Relaxed structures from a DFT study of the 180° domain wall on (010) in polar orthorhombic (Pca21) Hf0.500Zr0.500O2

They can include metastable forms and reference structures, such as a clean host or a free molecule. Learned potentials proposed many of the starting structures, and made any amorphous part.

The alloy with the wall at one place (36 Hf, 144 O and 36 Zr atoms), relaxed in r2SCAN+rVV10:
216
Lattice="5.0629 5.2509 -0.004 -5.0629 5.2509 0.0038 -0.0356 -0.0009 45.5411" pbc="T T T"
O -1.333 1.56 0.011
O 1.21 3.784 0.013
O -1.334 4.106 0.007
O 3.741 4.112 0.032
O -3.858 6.317 0.004
O -1.333 6.808 0.006
Zr 0.012 2.543 1.231
Hf -2.528 5.337 1.219
Hf 2.539 5.35 1.225
Zr 0.015 7.801 1.225
O 1.735 1.865 2.257
O -0.819 5.966 2.253
O 4.253 5.964 2.26
O 1.727 7.115 2.269
O -0.888 3.372 2.843
O -3.416 4.46 2.817
O 1.65 4.459 2.812
O -0.861 8.627 2.862
Hf -2.601 2.763 3.903
Zr 2.459 2.761 3.902
Zr -0.068 5.103 3.895
Hf -0.069 10.338 3.899
O -1.319 1.416 4.897
O -3.86 6.435 4.901
O 1.222 6.446 4.906
O -1.313 6.676 4.909
O 1.21 9.067 5.244
O 1.218 3.83 5.274
O -1.317 4.024 5.259
O 3.753 4.044 5.275
Hf -0.053 2.452 6.253
Zr -2.586 5.399 6.263
Hf 2.488 5.409 6.256
Hf -0.051 7.711 6.256
O 1.761 1.932 7.244
O 1.764 7.175 7.245
O -0.759 5.959 7.255
O 4.297 5.954 7.257
O -0.759 3.326 7.94
O -3.303 4.555 7.959
O 1.786 4.555 7.953
O -0.742 8.577 7.96
Zr -2.585 2.774 8.944
Zr 2.479 2.783 8.946
Zr -0.049 5.086 8.947
Hf -0.059 10.329 8.953
O -1.311 1.388 9.934
O -3.85 6.459 9.93
O 1.227 6.457 9.947
O -1.31 6.652 9.942
O 1.227 3.843 10.329
O -1.31 4.02 10.318
O 3.752 4.036 10.326
O 1.216 9.091 10.308
Zr -0.058 2.457 11.306
Zr -2.586 5.401 11.303
Hf 2.484 5.41 11.306
Zr -0.048 7.706 11.312
O 1.781 1.922 12.291
O -0.747 5.937 12.31
O 4.31 5.93 12.298
O 1.807 7.176 12.295
O -0.763 3.317 13.018
O -3.296 4.545 13.014
O 1.765 4.551 13.002
O -0.747 8.566 13.023
Hf -2.585 2.787 14.002
Zr 2.47 2.78 13.994
Hf -0.055 5.072 14.004
Hf -0.056 10.326 13.999
O -1.316 1.402 14.971
O -3.859 6.455 14.984
O 1.213 6.47 14.962
O -1.322 6.631 14.978
O 1.2 3.837 15.368
O -1.323 4.019 15.375
O 3.746 4.027 15.362
O 1.217 9.094 15.361
Hf -0.061 2.445 16.342
Hf -2.595 5.404 16.339
Zr 2.473 5.408 16.345
Zr -0.062 7.71 16.343
O 1.765 1.919 17.327
O -0.786 5.943 17.345
O 4.313 5.944 17.337
O 1.765 7.166 17.349
O -0.761 3.306 18.038
O -3.288 4.545 18.039
O 1.773 4.544 18.044
O -0.752 8.574 18.053
Hf -2.574 2.779 19.031
Zr 2.48 2.771 19.033
Zr -0.052 5.088 19.031
Hf -0.045 10.331 19.037
O -1.316 1.406 20.027
O -3.848 6.441 20.046
O 1.229 6.449 20.037
O -1.312 6.666 20.053
O 1.226 3.814 20.407
O -1.316 4.037 20.389
O 3.753 4.061 20.399
O 1.22 9.06 20.374
Zr -0.073 2.471 21.404
Zr -2.598 5.38 21.405
Hf 2.459 5.388 21.389
Zr -0.061 7.729 21.409
O 1.634 1.817 22.508
O -0.873 6 22.478
O 4.17 5.994 22.455
O 1.669 7.082 22.473
O -3.35 4.474 23.036
O 1.714 4.487 23.028
O -0.82 3.34 23.051
O -0.822 8.587 23.056
Hf -2.538 2.705 24.083
Hf 2.534 2.711 24.08
Hf 0.018 5.147 24.068
Zr 0.01 10.428 24.07
O -1.344 1.488 25.31
O 1.198 3.695 25.295
O -1.335 4.188 25.286
O 3.724 4.19 25.291
O -3.866 6.405 25.315
O 1.196 6.395 25.273
O -1.341 6.734 25.306
O 1.202 8.943 25.301
Hf -0.149 2.725 26.51
Hf -2.671 5.165 26.507
Hf 2.383 5.172 26.505
Hf -0.156 7.977 26.507
O -1.851 3.381 27.547
O 3.208 3.383 27.547
O 0.674 4.523 27.539
O 0.679 9.772 27.542
O 0.709 1.873 28.115
O -1.82 6.032 28.114
O 3.241 6.028 28.107
O 0.716 7.117 28.101
Zr -0.093 0.147 29.18
Zr -0.091 5.402 29.181
Zr -2.624 7.748 29.188
Zr 2.438 7.751 29.178
O 1.148 3.832 30.2
O -1.384 4.072 30.2
O 3.683 4.064 30.209
O 1.144 9.073 30.2
O -1.387 1.434 30.547
O -3.914 6.462 30.548
O 1.14 6.471 30.552
O -1.379 6.691 30.557
Zr -0.112 2.79 31.564
Zr -2.641 5.109 31.563
Zr 2.417 5.109 31.565
Hf -0.116 8.046 31.558
O 0.587 9.81 32.543
O -1.94 3.333 32.563
O 3.138 3.331 32.566
O 0.589 4.564 32.56
O 0.614 7.184 33.248
O 0.635 1.933 33.253
O -1.917 5.962 33.269
O 3.141 5.971 33.257
Hf 2.431 7.719 34.248
Zr -0.09 0.171 34.251
Hf -0.1 5.43 34.251
Hf -2.624 7.72 34.261
O 1.162 3.853 35.218
O -1.363 4.042 35.224
O 3.698 4.027 35.231
O 1.174 9.101 35.229
O -1.365 1.425 35.619
O -3.89 6.486 35.634
O 1.159 6.485 35.609
O -1.364 6.662 35.626
Hf -0.096 2.805 36.587
Hf -2.625 5.09 36.59
Zr 2.431 5.098 36.597
Hf -0.096 8.049 36.59
O -1.918 3.328 37.577
O 3.158 3.327 37.591
O 0.6 4.548 37.595
O 0.623 9.799 37.583
O 0.587 1.933 38.285
O -1.938 5.941 38.295
O 3.122 5.947 38.298
O 0.586 7.174 38.281
Zr -0.104 0.165 39.282
Hf -0.12 5.422 39.284
Zr -2.646 7.729 39.286
Zr 2.419 7.732 39.273
O 1.138 3.843 40.284
O -1.378 4.063 40.294
O 3.684 4.05 40.298
O 1.153 9.087 40.292
O 1.136 6.456 40.636
O -1.382 6.685 40.65
O -1.383 1.449 40.651
O -3.915 6.459 40.662
Hf -0.105 2.787 41.644
Hf -2.633 5.108 41.644
Zr 2.429 5.123 41.647
Hf -0.099 8.032 41.645
O -1.811 3.415 42.728
O -4.341 4.483 42.707
O 0.724 4.463 42.727
O -1.783 8.669 42.743
O 0.616 1.888 43.281
O -1.903 6.005 43.272
O 3.15 6.004 43.291
O 0.646 7.141 43.27
Zr 2.328 2.553 44.313
Zr -0.203 5.33 44.318
Zr 4.867 5.32 44.313
Hf 2.341 7.789 44.313
O 1.176 6.329 45.535
O 1.181 9.021 45.525

The alloy with the wall at one place (36 Hf, 144 O and 36 Zr atoms), relaxed in r2SCAN+rVV10:
216
Lattice="5.0629 5.2509 0.0043 -5.0629 5.2509 -0.0037 0.0358 0.0028 45.5408" pbc="T T T"
O -1.289 1.559 0.001
O 3.778 4.094 0.007
O -1.283 6.804 -0.004
O 1.26 9.013 0.02
Hf 0.068 2.526 1.205
Hf -2.475 5.33 1.201
Hf 2.592 5.338 1.21
Hf 0.063 7.775 1.209
O 1.771 1.873 2.239
O -0.766 5.98 2.241
O 4.304 5.979 2.247
O 1.764 7.12 2.25
O -0.801 3.383 2.803
O -3.327 4.475 2.815
O 1.735 4.471 2.81
O -0.794 8.631 2.811
Zr 2.541 2.749 3.882
Zr -2.527 2.756 3.883
Zr 0.007 5.104 3.875
Zr 0.005 10.351 3.885
O -1.235 1.422 4.897
O -3.763 6.432 4.897
O 1.292 6.437 4.907
O -1.23 6.678 4.907
O 1.299 3.816 5.244
O -1.233 4.04 5.24
O 3.834 4.031 5.255
O 1.294 9.063 5.263
Zr 0.024 2.465 6.261
Zr -2.502 5.395 6.264
Zr 2.553 5.392 6.262
Hf 0.031 7.704 6.259
O 1.847 1.914 7.266
O -0.665 5.941 7.255
O 4.38 5.94 7.256
O 1.845 7.176 7.261
O -0.709 8.564 7.939
O -0.711 3.323 7.958
O -3.22 4.537 7.968
O 1.824 4.534 7.962
Zr 0.009 10.331 8.949
Hf -2.525 2.785 8.956
Hf 2.546 2.78 8.952
Hf 0.009 5.073 8.952
O -1.255 1.409 9.926
O -3.778 6.468 9.932
O 1.272 6.467 9.918
O -1.253 6.641 9.924
O 1.273 3.832 10.311
O -1.252 4.025 10.323
O 3.811 4.008 10.315
O 1.285 9.086 10.337
Hf 0.011 2.453 11.288
Hf -2.514 5.411 11.291
Zr 2.536 5.405 11.295
Hf 0.01 7.697 11.287
O 1.829 1.92 12.282
O -0.699 5.951 12.295
O 4.368 5.957 12.289
O 1.823 7.177 12.284
O -0.666 3.324 12.989
O -3.199 4.558 12.994
O 1.843 4.56 13.002
O -0.679 8.573 12.971
Zr -2.504 2.777 13.979
Zr 2.559 2.766 13.979
Hf 0.024 5.079 13.985
Zr 0.028 10.338 13.979
O -1.231 1.419 14.989
O -3.764 6.445 14.997
O 1.287 6.446 14.99
O -1.23 6.654 14.989
O 1.289 3.806 15.34
O 3.836 4.035 15.342
O -1.229 4.054 15.351
O 1.304 9.063 15.364
Hf 0.013 2.469 16.345
Hf -2.514 5.39 16.342
Zr 2.546 5.382 16.347
Hf 0.019 7.716 16.343
O 1.712 1.831 17.425
O -0.82 6.032 17.422
O 4.264 6.026 17.416
O 1.71 7.088 17.442
O -0.721 3.355 17.979
O -3.229 4.497 17.985
O 1.809 4.496 17.98
O -0.715 8.619 17.965
Hf -2.421 2.716 19.014
Zr -4.944 5.175 19.009
Zr 0.109 5.178 19.021
Zr -2.418 7.946 19.011
O -1.236 1.48 20.234
O -1.229 4.178 20.238
O 3.846 4.183 20.237
O -1.225 6.722 20.249
O 1.317 3.696 20.25
O -3.755 6.393 20.262
O 1.314 6.396 20.256
O 1.319 8.943 20.252
Zr -0.033 2.704 21.466
Hf -2.557 5.155 21.469
Hf 2.518 5.166 21.456
Zr -0.022 7.958 21.471
O -1.745 3.389 22.511
O -4.271 4.54 22.5
O 0.809 4.536 22.499
O -1.744 8.64 22.493
O -1.661 6.046 23.049
O 0.849 1.875 23.092
O 3.4 6.044 23.064
O 0.874 7.133 23.089
Hf 0.052 0.164 24.139
Zr 0.059 5.404 24.136
Zr -2.473 7.748 24.134
Hf 2.589 7.736 24.153
O -1.23 4.05 25.141
O 3.841 4.077 25.143
O 1.299 9.082 25.135
O 1.306 3.835 25.157
O -1.229 1.426 25.501
O -3.772 6.467 25.499
O 1.311 6.473 25.513
O -1.224 6.684 25.501
Hf 0.037 2.792 26.497
Zr -2.497 5.103 26.501
Hf 2.57 5.097 26.498
Hf 0.04 8.053 26.494
O -1.769 3.325 27.492
O -4.324 4.547 27.5
O 0.76 4.548 27.496
O -1.782 8.576 27.474
O 0.734 1.924 28.189
O 3.28 5.946 28.196
O -1.79 5.952 28.2
O 0.74 7.181 28.187
Hf 0.034 0.174 29.192
Zr 0.046 5.419 29.19
Zr -2.492 7.729 29.181
Zr 2.571 7.722 29.191
O 1.303 3.856 30.189
O -1.233 4.038 30.18
O 3.829 4.054 30.173
O 1.291 9.111 30.172
O -3.772 6.476 30.55
O -1.235 1.403 30.562
O 1.303 6.476 30.572
O -1.235 6.671 30.56
Zr -2.495 5.103 31.546
Hf 2.57 5.094 31.544
Zr 0.042 8.051 31.547
Zr 0.037 2.795 31.551
O -1.805 3.327 32.541
O -4.335 4.571 32.545
O 0.746 4.57 32.548
O -1.808 8.584 32.522
O -1.772 5.954 33.25
O 0.742 1.932 33.256
O 3.277 5.958 33.25
O 0.741 7.194 33.262
Hf 0.042 0.185 34.242
Hf 0.043 5.425 34.242
Zr -2.483 7.726 34.237
Hf 2.571 7.716 34.24
O 1.297 3.858 35.221
O -1.225 4.037 35.215
O 3.845 4.046 35.209
O 1.315 9.118 35.213
O -1.22 1.426 35.599
O -3.761 6.481 35.619
O 1.31 6.481 35.596
O -1.224 6.652 35.614
Hf 0.039 2.803 36.58
Hf -2.489 5.092 36.579
Zr 2.584 5.105 36.585
Zr 0.057 8.05 36.585
O -1.782 3.336 37.58
O -4.306 4.569 37.585
O 0.752 4.551 37.583
O -1.774 8.587 37.573
O 0.721 1.94 38.285
O -1.789 5.961 38.271
O 3.278 5.959 38.297
O 0.766 7.188 38.283
Hf 0.034 0.173 39.276
Zr 0.037 5.417 39.272
Zr -2.503 7.73 39.261
Hf 2.571 7.728 39.283
O 1.305 3.847 40.298
O -1.238 4.047 40.274
O 3.832 4.07 40.286
O 1.298 9.091 40.268
O -1.238 1.437 40.636
O -3.771 6.45 40.623
O 1.308 6.46 40.643
O -1.234 6.698 40.629
Zr 0.051 2.776 41.65
Zr -2.471 5.125 41.638
Hf 2.585 5.115 41.637
Zr 0.057 8.032 41.642
O -1.666 3.421 42.728
O -4.193 4.502 42.704
O 0.869 4.513 42.714
O -1.663 8.689 42.73
O 0.82 1.909 43.28
O -1.716 6.02 43.275
O 3.325 6.027 43.275
O 0.795 7.171 43.301
Zr -0.034 0.082 44.306
Hf -0.019 5.351 44.313
Hf -2.543 7.797 44.317
Hf 2.519 7.798 44.326
O 1.287 3.769 45.536
O -1.244 4.109 45.521
O -3.777 6.315 45.522
O 1.287 6.314 45.532

The alloy with the wall at one place (36 Hf, 144 O and 36 Zr atoms), relaxed in r2SCAN+rVV10:
216
Lattice="5.0629 5.2509 0 -5.0629 5.2509 0 0.0722 0.0053 45.5408" pbc="T T T"
O -1.29 1.561 0
O 3.777 4.096 0.007
O 1.259 9.015 0.013
Hf 0.066 2.53 1.204
Hf -2.475 5.333 1.2
Hf 2.591 5.341 1.21
Hf 0.06 7.779 1.209
O 1.767 1.876 2.241
O -0.77 5.988 2.243
O 4.3 5.987 2.244
O 1.76 7.123 2.252
O -0.803 3.391 2.8
O -3.329 4.479 2.813
O 1.732 4.474 2.807
O -0.797 8.639 2.811
Zr -2.526 2.761 3.882
Zr 2.542 2.754 3.88
Zr 0.008 5.111 3.875
Zr 0.007 10.359 3.884
O -1.233 1.431 4.898
O -3.761 6.437 4.904
O 1.294 6.441 4.909
O -1.228 6.687 4.909
O 1.302 3.82 5.242
O -1.231 4.051 5.238
O 3.836 4.042 5.252
O 1.297 9.067 5.257
Zr 0.025 2.475 6.262
Zr -2.5 5.4 6.265
Zr 2.555 5.397 6.263
Hf 0.033 7.714 6.26
O 1.835 1.912 7.279
O -0.676 5.958 7.265
O 4.368 5.956 7.26
O 1.836 7.177 7.27
O -0.713 8.58 7.934
O -0.714 3.337 7.951
O -3.223 4.539 7.961
O 1.819 4.536 7.952
Hf 2.558 2.784 8.949
Zr 0.023 10.35 8.945
Hf -2.514 2.787 8.955
Hf 0.02 5.088 8.95
O 1.282 6.459 9.938
O -1.243 6.67 9.949
O -1.242 1.437 9.951
O -3.768 6.461 9.965
O 1.283 3.813 10.299
O 3.822 4.048 10.298
O -1.241 4.063 10.313
O 1.296 9.071 10.321
Hf 0.007 2.483 11.302
Hf -2.517 5.404 11.307
Zr 2.534 5.396 11.31
Hf 0.006 7.73 11.3
O 1.703 1.849 12.389
O -0.822 6.05 12.396
O 4.239 6.061 12.396
O 1.708 7.119 12.367
O -0.71 3.39 12.938
O -3.24 4.522 12.948
O 1.795 4.528 12.945
O -0.729 8.645 12.919
Zr -2.421 2.699 13.968
Zr -4.948 5.185 13.978
Hf 0.092 5.163 13.981
Zr -2.416 7.95 13.976
O -1.226 1.484 15.221
O 1.299 3.691 15.19
O -1.22 4.179 15.21
O 3.847 4.178 15.202
O -3.758 6.395 15.239
O 1.295 6.394 15.184
O -1.221 6.722 15.21
O 1.313 8.938 15.204
Hf -0.03 2.718 16.424
Hf -2.564 5.144 16.426
Zr 2.498 5.176 16.416
Hf -0.031 7.964 16.418
O -1.747 3.355 17.463
O -4.278 4.508 17.451
O 0.782 4.499 17.452
O -1.732 8.605 17.457
O 0.829 1.859 18.037
O -1.694 6.012 18.022
O 3.363 6.013 18.044
O 0.858 7.101 18.013
Zr 0.041 0.134 19.097
Zr 0.034 5.383 19.095
Zr -2.494 7.728 19.094
Hf 2.568 7.717 19.099
O 1.284 3.821 20.111
O -1.259 4.042 20.103
O 3.812 4.054 20.111
O 1.291 9.059 20.101
O -1.26 1.413 20.465
O -3.779 6.444 20.469
O 1.289 6.449 20.454
O -1.253 6.656 20.463
Zr 0.015 2.773 21.467
Hf -2.517 5.078 21.462
Hf 2.552 5.089 21.46
Zr 0.022 8.027 21.467
O -1.814 3.332 22.467
O -4.334 4.563 22.456
O 0.742 4.56 22.455
O -1.81 8.583 22.453
O -1.796 5.954 23.146
O 0.72 1.928 23.173
O 3.268 5.953 23.156
O 0.747 7.183 23.168
Hf 0.025 0.166 24.153
Zr 0.033 5.409 24.153
Zr -2.498 7.713 24.152
Hf 2.563 7.705 24.161
O 1.294 3.845 25.146
O -1.241 4.013 25.129
O 3.829 4.039 25.135
O 1.287 9.093 25.121
O -1.241 1.398 25.526
O -3.784 6.469 25.524
O 1.297 6.477 25.535
O -1.236 6.656 25.527
Hf 0.027 2.785 26.495
Zr -2.507 5.084 26.5
Hf 2.56 5.08 26.497
Hf 0.029 8.048 26.494
O -1.79 3.309 27.487
O 0.737 4.543 27.489
O -1.804 8.561 27.474
O 0.717 9.791 27.496
O 0.707 1.921 28.198
O -1.818 5.934 28.209
O 3.252 5.929 28.201
O 0.713 7.178 28.197
Hf 0.018 0.166 29.194
Zr 0.03 5.411 29.191
Zr -2.508 7.716 29.187
Zr 2.556 7.71 29.189
O 1.29 3.85 30.187
O -1.247 4.026 30.179
O 3.815 4.042 30.172
O 1.278 9.104 30.167
O -1.249 1.392 30.565
O -3.786 6.468 30.556
O 1.289 6.468 30.574
O -1.248 6.66 30.562
Zr -2.507 5.093 31.546
Hf 2.557 5.085 31.545
Zr 0.029 8.043 31.547
Zr 0.024 2.787 31.55
O -1.818 3.318 32.54
O 3.241 3.324 32.525
O 0.732 4.563 32.547
O 0.714 9.814 32.544
O 3.263 5.95 33.247
O 0.729 1.925 33.257
O -1.786 5.945 33.251
O 0.728 7.187 33.263
Hf 0.031 0.178 34.242
Hf 0.031 5.419 34.242
Zr -2.495 7.718 34.242
Hf 2.56 7.709 34.236
O 1.287 3.852 35.22
O -1.235 4.031 35.214
O 3.834 4.039 35.209
O 1.304 9.112 35.208
O -1.231 1.419 35.599
O -3.772 6.475 35.622
O 1.3 6.474 35.596
O -1.235 6.646 35.614
Hf 0.029 2.798 36.58
Hf -2.498 5.086 36.579
Zr 2.575 5.099 36.586
Zr 0.047 8.044 36.585
O -1.792 3.33 37.579
O 0.742 4.546 37.582
O -4.316 4.564 37.584
O -1.784 8.582 37.576
O 0.713 1.936 38.285
O -1.798 5.956 38.271
O 3.269 5.954 38.293
O 0.758 7.184 38.283
Hf 0.027 0.169 39.276
Zr 0.03 5.413 39.272
Zr -2.511 7.726 39.265
Hf 2.564 7.724 39.279
O 1.298 3.844 40.297
O -1.245 4.044 40.273
O 3.825 4.066 40.285
O 1.291 9.088 40.262
O -1.244 1.434 40.636
O -3.777 6.447 40.626
O 1.302 6.457 40.643
O -1.24 6.694 40.629
Zr 0.045 2.774 41.649
Zr -2.477 5.123 41.638
Hf 2.579 5.113 41.637
Zr 0.051 8.029 41.641
O -1.672 3.418 42.726
O -4.199 4.5 42.703
O 0.864 4.511 42.713
O -1.669 8.686 42.732
O 0.817 1.908 43.28
O -1.721 6.017 43.275
O 3.321 6.024 43.271
O 0.791 7.17 43.301
Hf 2.516 2.546 44.321
Zr 5.027 5.335 44.306
Hf -0.021 5.352 44.313
Hf 2.515 7.797 44.321
O 1.322 3.774 45.533
O -1.209 4.114 45.521
O -3.743 6.32 45.527
O 1.321 6.319 45.533
O -1.213 6.812 45.536

The alloy with the wall at one place (36 Hf, 144 O and 36 Zr atoms), relaxed in r2SCAN+rVV10:
216
Lattice="5.0629 5.2509 0 -5.0629 5.2509 0 0.0722 0.0053 45.5408" pbc="T T T"
O -1.331 1.562 0.011
O 1.209 3.77 0.006
O 3.736 4.096 0.018
O -3.855 6.316 -0.004
O 1.209 6.315 0.002
O -1.326 6.807 0.006
O 1.218 9.016 0.026
Hf 0.026 2.529 1.215
Hf -2.516 5.333 1.211
Hf 2.55 5.342 1.221
Hf 0.021 7.778 1.219
O 1.73 1.877 2.249
O -0.807 5.984 2.251
O 4.263 5.983 2.252
O 1.722 7.124 2.26
O -0.842 3.387 2.813
O -3.368 4.479 2.826
O 1.694 4.475 2.821
O -0.836 8.635 2.825
Zr -2.569 2.761 3.893
Zr 2.499 2.754 3.892
Zr -0.035 5.108 3.886
Zr -0.036 10.355 3.895
O -1.277 1.426 4.906
O -3.804 6.437 4.911
O 1.251 6.442 4.916
O -1.271 6.682 4.916
O 1.258 3.822 5.255
O -1.275 4.044 5.25
O 3.792 4.035 5.265
O 1.253 9.068 5.269
Zr -0.017 2.47 6.27
Zr -2.543 5.4 6.273
Zr 2.512 5.397 6.272
Hf -0.01 7.708 6.269
O 1.808 1.92 7.275
O -0.705 5.945 7.263
O 4.34 5.944 7.26
O 1.806 7.182 7.269
O -0.751 3.328 7.968
O -3.26 4.543 7.978
O 1.785 4.54 7.972
O -0.749 8.569 7.953
Hf -2.566 2.791 8.966
Hf 2.505 2.786 8.962
Hf -0.032 5.077 8.962
Zr -0.032 10.335 8.958
O -1.295 1.413 9.933
O -3.819 6.475 9.942
O 1.231 6.475 9.924
O -1.294 6.645 9.93
O 1.232 3.84 10.322
O -1.292 4.027 10.334
O 3.77 4.011 10.327
O 1.244 9.095 10.343
Hf -0.028 2.457 11.296
Hf -2.554 5.419 11.298
Zr 2.497 5.413 11.303
Hf -0.029 7.701 11.295
O 1.803 1.934 12.282
O -0.726 5.949 12.293
O 4.341 5.955 12.285
O 1.796 7.191 12.283
O -0.7 3.325 13.003
O -3.233 4.569 13.008
O 1.809 4.571 13.017
O -0.713 8.573 12.992
Zr -2.553 2.791 13.989
Zr 2.509 2.78 13.991
Hf -0.025 5.08 13.996
Zr -0.021 10.337 13.99
O -1.278 1.41 14.976
O -3.812 6.468 14.984
O 1.239 6.471 14.971
O -1.278 6.644 14.973
O 1.241 3.842 15.361
O -1.276 4.034 15.371
O 3.789 4.016 15.367
O 1.256 9.096 15.376
Hf -0.017 2.458 16.339
Hf -2.547 5.414 16.337
Zr 2.51 5.412 16.34
Hf -0.014 7.706 16.337
O 1.799 1.921 17.332
O -0.736 5.957 17.335
O 4.345 5.956 17.331
O 1.793 7.175 17.349
O -0.711 3.315 18.038
O -3.222 4.549 18.037
O 1.823 4.551 18.039
O -0.705 8.572 18.032
Hf -2.526 2.79 19.028
Zr 2.531 2.777 19.03
Zr -0.003 5.1 19.031
Zr 0.001 10.345 19.026
O -1.271 1.425 20.037
O -3.789 6.448 20.04
O 1.28 6.459 20.043
O -1.261 6.67 20.05
O 1.277 3.827 20.396
O -1.268 4.059 20.392
O 3.804 4.06 20.4
O 1.283 9.067 20.388
Zr -0.016 2.483 21.401
Hf -2.549 5.394 21.394
Hf 2.522 5.399 21.393
Zr -0.006 7.736 21.404
O 1.705 1.831 22.465
O -0.854 6.017 22.48
O 4.231 6.004 22.468
O 1.698 7.068 22.501
O -0.764 3.349 23.041
O -3.291 4.49 23.021
O 1.777 4.487 23.019
O -0.739 8.607 23.052
Hf -2.463 2.714 24.079
Zr 2.598 2.693 24.072
Zr 0.086 5.179 24.067
Hf 0.072 10.405 24.062
O -1.27 1.486 25.294
O 1.274 3.698 25.301
O -1.264 4.185 25.29
O 3.806 4.193 25.296
O -3.809 6.398 25.269
O 1.271 6.404 25.315
O -1.265 6.738 25.321
O 1.263 8.948 25.285
Hf -0.076 2.716 26.502
Zr -2.61 5.182 26.515
Hf 2.466 5.16 26.512
Hf -0.065 7.976 26.514
O -1.768 3.361 27.548
O -1.783 8.609 27.537
O 0.762 4.501 27.555
O 0.741 9.748 27.556
O 0.807 1.837 28.093
O -1.726 6.015 28.13
O 3.344 6.013 28.113
O 0.804 7.104 28.114
Hf -0.007 0.152 29.187
Zr 0.004 5.393 29.187
Zr -2.536 7.743 29.181
Zr 2.527 7.74 29.183
O 1.246 3.826 30.212
O -1.29 4.06 30.203
O 3.773 4.077 30.191
O 1.234 9.084 30.19
O -1.291 1.418 30.547
O -3.83 6.458 30.536
O -1.291 6.685 30.549
O 1.248 6.456 30.561
Zr -0.022 2.785 31.564
Zr -2.552 5.109 31.558
Hf 2.514 5.098 31.556
Zr -0.015 8.041 31.559
O 3.212 3.337 32.542
O -1.848 3.332 32.558
O 0.704 4.563 32.565
O 0.684 9.815 32.56
O 3.242 5.966 33.245
O 0.709 1.923 33.256
O -1.807 5.96 33.252
O 0.706 7.186 33.264
Hf 2.525 7.717 34.245
Hf -0.004 0.182 34.251
Hf -0.003 5.422 34.251
Zr -2.529 7.727 34.251
O 1.25 3.855 35.233
O -1.272 4.04 35.227
O 3.798 4.049 35.221
O 1.268 9.115 35.22
O -1.267 1.427 35.607
O -3.809 6.479 35.63
O 1.263 6.478 35.604
O -1.271 6.654 35.622
Hf -0.008 2.803 36.591
Hf -2.536 5.093 36.59
Zr 2.537 5.105 36.597
Zr 0.01 8.049 36.596
O -1.828 3.336 37.591
O 3.244 3.337 37.588
O 0.706 4.55 37.594
O 0.711 9.819 37.596
O 0.677 1.94 38.295
O -1.833 5.962 38.281
O 3.234 5.96 38.303
O 0.722 7.188 38.292
Hf -0.011 0.173 39.287
Zr -0.008 5.417 39.283
Zr -2.549 7.731 39.276
Hf 2.526 7.729 39.29
O 1.259 3.847 40.309
O -1.283 4.049 40.284
O 3.787 4.071 40.297
O 1.253 9.091 40.274
O -1.283 1.438 40.646
O -3.816 6.451 40.637
O -1.279 6.699 40.64
O 1.263 6.461 40.653
Zr -2.516 5.127 41.649
Hf 2.54 5.117 41.648
Zr 0.006 2.777 41.661
Zr 0.012 8.033 41.653
O -1.71 3.422 42.738
O 3.356 3.44 42.745
O -4.237 4.503 42.715
O 0.826 4.514 42.725
O 0.778 1.911 43.291
O -1.759 6.021 43.285
O 3.283 6.029 43.281
O 0.753 7.172 43.312
Hf 2.476 2.549 44.332
Zr 4.986 5.336 44.317
Hf -0.061 5.354 44.324
Hf 2.476 7.8 44.332
O -1.25 4.115 45.532
